Relaxed structures from a DFT study of CH3CH(CH2)NC(CH3)NCH(CH3)CH3 adsorbed on Al-terminated θ-CuAl2(001)

They can include metastable forms and reference structures, such as a clean host or a free molecule. Learned potentials proposed many of the starting structures, and made any amorphous part.

A slab (Al80C8Cu30H16N2), relaxed in rev-vdW-DF2 with the first 60 atoms held:
136
Lattice="13.5152 0 0 0 13.5152 0 0 0 25" pbc="T T F"
Al 2.275 0.068 6
Al 5.474 0.428 6
Al 13.447 2.275 6
Al 3.131 2.635 6
Al 7.681 2.771 6
Al 10.88 3.131 6
Al 5.338 4.978 6
Al 8.537 5.338 6
Al 13.087 5.474 6
Al 2.771 5.834 6
Al 10.744 7.681 6
Al 0.428 8.041 6
Al 4.978 8.177 6
Al 8.177 8.537 6
Al 2.635 10.384 6
Al 5.834 10.744 6
Al 10.384 10.88 6
Al 0.068 11.24 6
Al 8.041 13.087 6
Al 11.24 13.447 6
Cu 0 0 7.218
Cu 9.461 1.352 7.218
Cu 5.406 2.703 7.218
Cu 1.352 4.055 7.218
Cu 10.812 5.406 7.218
Cu 6.758 6.758 7.218
Cu 2.703 8.109 7.218
Cu 12.164 9.461 7.218
Cu 8.109 10.812 7.218
Cu 4.055 12.164 7.218
Al 3.987 0.924 8.435
Al 7.186 1.284 8.435
Al 11.736 1.419 8.435
Al 1.419 1.779 8.435
Al 9.393 3.627 8.435
Al 12.591 3.987 8.435
Al 3.627 4.122 8.435
Al 6.826 4.482 8.435
Al 1.284 6.33 8.435
Al 4.482 6.69 8.435
Al 9.033 6.826 8.435
Al 12.232 7.186 8.435
Al 6.69 9.033 8.435
Al 9.889 9.393 8.435
Al 0.924 9.529 8.435
Al 4.122 9.889 8.435
Al 12.096 11.736 8.435
Al 1.779 12.096 8.435
Al 6.33 12.232 8.435
Al 9.529 12.591 8.435
Cu 0 0 9.653
Cu 9.461 1.352 9.653
Cu 5.406 2.703 9.653
Cu 1.352 4.055 9.653
Cu 10.812 5.406 9.653
Cu 6.758 6.758 9.653
Cu 2.703 8.109 9.653
Cu 12.164 9.461 9.653
Cu 8.109 10.812 9.653
Cu 4.055 12.164 9.653
Al 5.304 5.008 10.749
Al 5.838 10.702 10.739
Al 2.273 0.108 10.806
Al 5.484 0.422 10.814
Al 13.441 2.291 10.801
Al 3.128 2.658 10.841
Al 7.683 2.781 10.825
Al 10.898 3.124 10.815
Al 8.526 5.313 10.788
Al 13.123 5.498 10.769
Al 2.775 5.868 10.832
Al 0.443 8.024 10.773
Al 5.002 8.174 10.827
Al 2.61 10.393 10.807
Al 10.38 10.868 10.825
Al 0.076 11.225 10.808
Al 8.016 13.073 10.822
Al 11.225 13.414 10.809
Al 10.724 7.679 10.851
Al 8.137 8.531 10.876
Cu 13.508 0.002 12.122
Cu 9.442 1.342 12.136
Cu 5.407 2.706 12.127
Cu 10.865 5.415 12.137
Cu 6.717 6.763 12.118
Cu 2.752 8.141 12.107
Cu 12.168 9.409 12.141
Cu 4.022 12.193 12.107
Cu 1.405 4.151 12.17
Cu 8.072 10.752 12.166
Al 4.345 9.902 12.901
Al 12.615 3.923 13.048
Al 3.792 4.388 12.971
Al 12.629 7.053 13.011
Al 3.912 0.955 13.077
Al 7.138 1.181 13.072
Al 11.738 1.455 13.072
Al 1.43 1.811 13.081
Al 9.324 3.666 13.065
Al 6.822 4.504 13.089
Al 9.039 6.798 13.063
Al 9.872 9.294 13.081
Al 0.936 9.508 13.104
Al 12.062 11.716 13.081
Al 1.734 12.017 13.063
Al 6.296 12.195 13.088
Al 9.571 12.549 13.073
Al 4.578 6.982 13.426
Al 1.738 6.375 13.491
Al 6.835 8.91 13.471
H 0.71 4.916 15.176
N 4.351 7.321 15.326
N 2.283 6.21 15.366
C 6.698 8.319 15.422
H 7.231 7.352 15.478
H 4.66 10.163 15.483
H 2.618 3.582 15.951
C 1.3 5.305 16.033
C 3.335 6.749 16.008
H 7.282 9.022 16.044
C 5.319 8.173 16.093
H 13.366 6.886 16.36
C 4.708 9.547 16.397
C 1.914 4.048 16.657
H 3.687 9.477 16.798
H 1.113 3.32 16.86
C 0.264 6.024 16.905
H 12.95 5.333 17.122
H 5.504 7.67 17.056
H 5.335 10.087 17.124
C 3.419 6.695 17.518
H 2.443 4.23 17.601
H 4.32 6.144 17.828
H 0.658 6.384 17.865
H 3.49 7.705 17.942
H 2.552 6.212 17.961

A slab (Al80C8Cu30H16N2), relaxed in rev-vdW-DF2 with the first 60 atoms held:
136
Lattice="13.5152 0 0 0 13.5152 0 0 0 25" pbc="T T F"
Al 2.275 0.068 6
Al 5.474 0.428 6
Al 13.447 2.275 6
Al 3.131 2.635 6
Al 7.681 2.771 6
Al 10.88 3.131 6
Al 5.338 4.978 6
Al 8.537 5.338 6
Al 13.087 5.474 6
Al 2.771 5.834 6
Al 10.744 7.681 6
Al 0.428 8.041 6
Al 4.978 8.177 6
Al 8.177 8.537 6
Al 2.635 10.384 6
Al 5.834 10.744 6
Al 10.384 10.88 6
Al 0.068 11.24 6
Al 8.041 13.087 6
Al 11.24 13.447 6
Cu 0 0 7.218
Cu 9.461 1.352 7.218
Cu 5.406 2.703 7.218
Cu 1.352 4.055 7.218
Cu 10.812 5.406 7.218
Cu 6.758 6.758 7.218
Cu 2.703 8.109 7.218
Cu 12.164 9.461 7.218
Cu 8.109 10.812 7.218
Cu 4.055 12.164 7.218
Al 3.987 0.924 8.435
Al 7.186 1.284 8.435
Al 11.736 1.419 8.435
Al 1.419 1.779 8.435
Al 9.393 3.627 8.435
Al 12.591 3.987 8.435
Al 3.627 4.122 8.435
Al 6.826 4.482 8.435
Al 1.284 6.33 8.435
Al 4.482 6.69 8.435
Al 9.033 6.826 8.435
Al 12.232 7.186 8.435
Al 6.69 9.033 8.435
Al 9.889 9.393 8.435
Al 0.924 9.529 8.435
Al 4.122 9.889 8.435
Al 12.096 11.736 8.435
Al 1.779 12.096 8.435
Al 6.33 12.232 8.435
Al 9.529 12.591 8.435
Cu 0 0 9.653
Cu 9.461 1.352 9.653
Cu 5.406 2.703 9.653
Cu 1.352 4.055 9.653
Cu 10.812 5.406 9.653
Cu 6.758 6.758 9.653
Cu 2.703 8.109 9.653
Cu 12.164 9.461 9.653
Cu 8.109 10.812 9.653
Cu 4.055 12.164 9.653
Al 3.092 2.593 10.737
Al 2.234 0.053 10.84
Al 5.463 0.424 10.833
Al 13.45 2.289 10.833
Al 7.69 2.786 10.813
Al 10.929 3.124 10.77
Al 5.326 4.985 10.82
Al 8.552 5.319 10.82
Al 13.1 5.464 10.844
Al 2.792 5.828 10.796
Al 10.747 7.679 10.813
Al 4.982 8.202 10.814
Al 8.205 8.525 10.818
Al 2.619 10.416 10.764
Al 5.816 10.742 10.809
Al 10.399 10.9 10.806
Al 0.097 11.259 10.77
Al 8.008 13.086 10.805
Al 11.238 13.437 10.807
Al 0.442 8.045 10.852
Cu 13.512 0.042 12.11
Cu 9.44 1.33 12.11
Cu 5.409 2.705 12.124
Cu 1.347 4.029 12.118
Cu 6.769 6.752 12.137
Cu 2.697 8.164 12.138
Cu 12.22 9.484 12.134
Cu 8.108 10.801 12.125
Cu 10.888 5.363 12.166
Cu 3.973 12.224 12.172
Al 3.717 1.095 12.929
Al 11.721 1.553 12.986
Al 12.346 7.188 13.035
Al 1.07 9.952 13.01
Al 7.157 1.209 13.072
Al 9.41 3.606 13.08
Al 3.619 4.139 13.069
Al 6.915 4.451 13.074
Al 1.311 6.335 13.079
Al 4.45 6.64 13.07
Al 9.085 6.862 13.073
Al 6.611 9.054 13.061
Al 9.918 9.354 13.076
Al 4.138 9.941 13.09
Al 12.093 11.768 13.073
Al 6.309 12.241 13.092
Al 9.588 12.559 13.068
Al 1.136 1.907 13.421
Al 12.71 4.04 13.382
Al 1.808 12.591 13.57
H 11.676 5.535 15.15
N 0.813 2.042 15.331
N 12.972 3.966 15.319
H 3.584 1.369 15.548
C 1.439 13.096 15.511
H 0.404 12.719 15.627
C 0.133 3.01 15.981
C 12.13 4.992 16.003
C 1.514 0.988 16.139
H 0.236 6.432 16.146
H 2.068 12.435 16.135
H 10.417 3.663 16.156
C 2.956 1.4 16.454
C 10.925 4.427 16.765
C 12.913 6.071 16.762
H 3.013 2.424 16.854
H 10.205 5.238 16.954
H 12.248 6.927 16.955
H 0.985 0.907 17.098
H 3.394 0.709 17.19
C 0.114 2.98 17.494
H 11.181 3.976 17.733
H 13.315 5.742 17.73
H 13.033 2.124 17.85
H 1.127 2.87 17.899
H 13.197 3.883 17.915

A slab (Al80C8Cu30H16N2), relaxed in rev-vdW-DF2 with the first 60 atoms held:
136
Lattice="13.5152 0 0 0 13.5152 0 0 0 25" pbc="T T F"
Al 2.275 0.068 6
Al 5.474 0.428 6
Al 13.447 2.275 6
Al 3.131 2.635 6
Al 7.681 2.771 6
Al 10.88 3.131 6
Al 5.338 4.978 6
Al 8.537 5.338 6
Al 13.087 5.474 6
Al 2.771 5.834 6
Al 10.744 7.681 6
Al 0.428 8.041 6
Al 4.978 8.177 6
Al 8.177 8.537 6
Al 2.635 10.384 6
Al 5.834 10.744 6
Al 10.384 10.88 6
Al 0.068 11.24 6
Al 8.041 13.087 6
Al 11.24 13.447 6
Cu 0 0 7.218
Cu 9.461 1.352 7.218
Cu 5.406 2.703 7.218
Cu 1.352 4.055 7.218
Cu 10.812 5.406 7.218
Cu 6.758 6.758 7.218
Cu 2.703 8.109 7.218
Cu 12.164 9.461 7.218
Cu 8.109 10.812 7.218
Cu 4.055 12.164 7.218
Al 3.987 0.924 8.435
Al 7.186 1.284 8.435
Al 11.736 1.419 8.435
Al 1.419 1.779 8.435
Al 9.393 3.627 8.435
Al 12.591 3.987 8.435
Al 3.627 4.122 8.435
Al 6.826 4.482 8.435
Al 1.284 6.33 8.435
Al 4.482 6.69 8.435
Al 9.033 6.826 8.435
Al 12.232 7.186 8.435
Al 6.69 9.033 8.435
Al 9.889 9.393 8.435
Al 0.924 9.529 8.435
Al 4.122 9.889 8.435
Al 12.096 11.736 8.435
Al 1.779 12.096 8.435
Al 6.33 12.232 8.435
Al 9.529 12.591 8.435
Cu 0 0 9.653
Cu 9.461 1.352 9.653
Cu 5.406 2.703 9.653
Cu 1.352 4.055 9.653
Cu 10.812 5.406 9.653
Cu 6.758 6.758 9.653
Cu 2.703 8.109 9.653
Cu 12.164 9.461 9.653
Cu 8.109 10.812 9.653
Cu 4.055 12.164 9.653
Al 2.256 0.085 10.841
Al 5.496 0.421 10.797
Al 3.107 2.605 10.773
Al 7.698 2.791 10.809
Al 10.941 3.107 10.797
Al 5.316 4.997 10.811
Al 8.527 5.334 10.804
Al 13.11 5.492 10.807
Al 2.776 5.832 10.818
Al 10.712 7.688 10.803
Al 0.442 8.039 10.837
Al 4.962 8.211 10.773
Al 2.652 10.405 10.832
Al 5.807 10.738 10.764
Al 10.379 10.887 10.804
Al 0.122 11.239 10.751
Al 8.025 13.078 10.816
Al 11.239 13.414 10.8
Al 13.497 2.249 10.873
Al 8.155 8.546 10.869
Cu 9.459 1.334 12.124
Cu 5.446 2.724 12.111
Cu 10.817 5.399 12.115
Cu 6.733 6.819 12.148
Cu 12.165 9.439 12.114
Cu 8.075 10.79 12.137
Cu 4.025 12.209 12.099
Cu 0.026 13.49 12.132
Cu 1.366 4.003 12.161
Cu 2.72 8.197 12.18
Al 3.884 1.026 12.944
Al 6.282 9.183 13.002
Al 0.938 9.795 12.981
Al 12.075 11.714 13.042
Al 7.162 1.185 13.061
Al 11.736 1.447 13.051
Al 9.345 3.636 13.055
Al 12.576 3.941 13.07
Al 3.644 4.123 13.081
Al 6.87 4.519 13.081
Al 1.284 6.339 13.096
Al 4.438 6.629 13.059
Al 9.049 6.862 13.084
Al 12.3 7.149 13.067
Al 9.881 9.353 13.089
Al 6.29 12.219 13.099
Al 9.582 12.545 13.077
Al 1.233 1.772 13.423
Al 1.851 12.339 13.384
Al 3.772 10.205 13.49
H 4.088 8.593 15.28
N 2.141 12.511 15.298
H 12.905 13.124 15.334
C 1.456 1.471 15.421
N 3.37 10.506 15.377
H 2.443 1.92 15.635
H 0.718 2.092 15.961
C 2.773 11.545 15.994
C 1.399 0.063 16.05
C 3.828 9.285 16.109
H 1.834 8.438 16.213
H 5.89 9.948 16.243
C 13.466 13.129 16.282
H 13.417 12.114 16.706
C 2.714 8.554 16.865
C 5.145 9.444 16.878
H 1.872 0.16 17.037
H 12.956 0.307 16.968
H 3.064 7.547 17.14
H 5.537 8.447 17.131
C 2.827 11.659 17.502
H 2.395 9.057 17.787
H 5.055 10.013 17.813
H 3.361 12.58 17.782
H 1.821 11.712 17.941
H 3.354 10.825 17.957

A slab (Al80C8Cu30H16N2), relaxed in rev-vdW-DF2 with the first 60 atoms held:
136
Lattice="13.5152 0 0 0 13.5152 0 0 0 25" pbc="T T F"
Al 2.275 0.068 6
Al 5.474 0.428 6
Al 13.447 2.275 6
Al 3.131 2.635 6
Al 7.681 2.771 6
Al 10.88 3.131 6
Al 5.338 4.978 6
Al 8.537 5.338 6
Al 13.087 5.474 6
Al 2.771 5.834 6
Al 10.744 7.681 6
Al 0.428 8.041 6
Al 4.978 8.177 6
Al 8.177 8.537 6
Al 2.635 10.384 6
Al 5.834 10.744 6
Al 10.384 10.88 6
Al 0.068 11.24 6
Al 8.041 13.087 6
Al 11.24 13.447 6
Cu 0 0 7.218
Cu 9.461 1.352 7.218
Cu 5.406 2.703 7.218
Cu 1.352 4.055 7.218
Cu 10.812 5.406 7.218
Cu 6.758 6.758 7.218
Cu 2.703 8.109 7.218
Cu 12.164 9.461 7.218
Cu 8.109 10.812 7.218
Cu 4.055 12.164 7.218
Al 3.987 0.924 8.435
Al 7.186 1.284 8.435
Al 11.736 1.419 8.435
Al 1.419 1.779 8.435
Al 9.393 3.627 8.435
Al 12.591 3.987 8.435
Al 3.627 4.122 8.435
Al 6.826 4.482 8.435
Al 1.284 6.33 8.435
Al 4.482 6.69 8.435
Al 9.033 6.826 8.435
Al 12.232 7.186 8.435
Al 6.69 9.033 8.435
Al 9.889 9.393 8.435
Al 0.924 9.529 8.435
Al 4.122 9.889 8.435
Al 12.096 11.736 8.435
Al 1.779 12.096 8.435
Al 6.33 12.232 8.435
Al 9.529 12.591 8.435
Cu 0 0 9.653
Cu 9.461 1.352 9.653
Cu 5.406 2.703 9.653
Cu 1.352 4.055 9.653
Cu 10.812 5.406 9.653
Cu 6.758 6.758 9.653
Cu 2.703 8.109 9.653
Cu 12.164 9.461 9.653
Cu 8.109 10.812 9.653
Cu 4.055 12.164 9.653
Al 2.284 0.082 10.802
Al 5.513 0.431 10.754
Al 13.414 2.276 10.784
Al 3.125 2.624 10.806
Al 7.7 2.782 10.829
Al 10.866 3.128 10.834
Al 5.332 4.979 10.79
Al 13.082 5.493 10.813
Al 2.796 5.83 10.818
Al 10.707 7.666 10.786
Al 0.416 8.024 10.804
Al 5 8.2 10.805
Al 8.199 8.522 10.776
Al 2.64 10.385 10.82
Al 10.376 10.874 10.845
Al 0.091 11.224 10.807
Al 8.04 13.116 10.753
Al 11.226 13.424 10.799
Al 8.555 5.328 10.877
Al 5.849 10.745 10.852
Cu 9.454 1.399 12.139
Cu 1.369 4.068 12.125
Cu 10.794 5.362 12.144
Cu 6.813 6.757 12.128
Cu 2.715 8.104 12.129
Cu 12.138 9.467 12.123
Cu 8.114 10.822 12.135
Cu 4.109 12.171 12.142
Cu 0.016 13.49 12.112
Cu 5.449 2.643 12.152
Al 6.478 12.598 12.937
Al 3.891 0.949 13.022
Al 12.595 3.864 13.014
Al 6.886 4.447 12.971
Al 9.788 9.128 13.004
Al 11.753 1.384 13.096
Al 1.412 1.782 13.085
Al 3.675 4.16 13.068
Al 1.194 6.366 13.063
Al 4.508 6.653 13.078
Al 12.217 7.192 13.065
Al 6.714 9.013 13.107
Al 0.923 9.557 13.077
Al 4.221 9.855 13.076
Al 12.029 11.759 13.07
Al 1.801 12.034 13.068
Al 9.55 12.621 13.068
Al 9.464 3.594 13.346
Al 7.389 1.571 13.547
Al 9.016 6.56 13.486
H 11.626 5.264 15.148
H 5.348 0.263 15.272
N 9.284 3.595 15.279
N 7.795 1.769 15.48
C 8.943 6.066 15.454
H 7.552 12.439 15.543
H 7.869 5.986 15.706
C 8.691 2.626 16.003
C 9.674 4.835 16.028
H 9.316 6.954 15.997
H 5.175 1.827 16.12
C 11.186 5.026 16.129
C 5.596 0.813 16.194
C 7.104 0.859 16.446
H 11.685 4.123 16.513
C 7.722 12.975 16.49
H 8.809 13.015 16.658
H 11.413 5.867 16.802
H 5.103 0.29 17.027
H 9.301 4.72 17.056
H 7.266 12.382 17.299
H 7.205 1.302 17.445
C 9.102 2.483 17.463
H 10.072 2.959 17.632
H 9.21 1.423 17.722
H 8.376 2.924 18.164
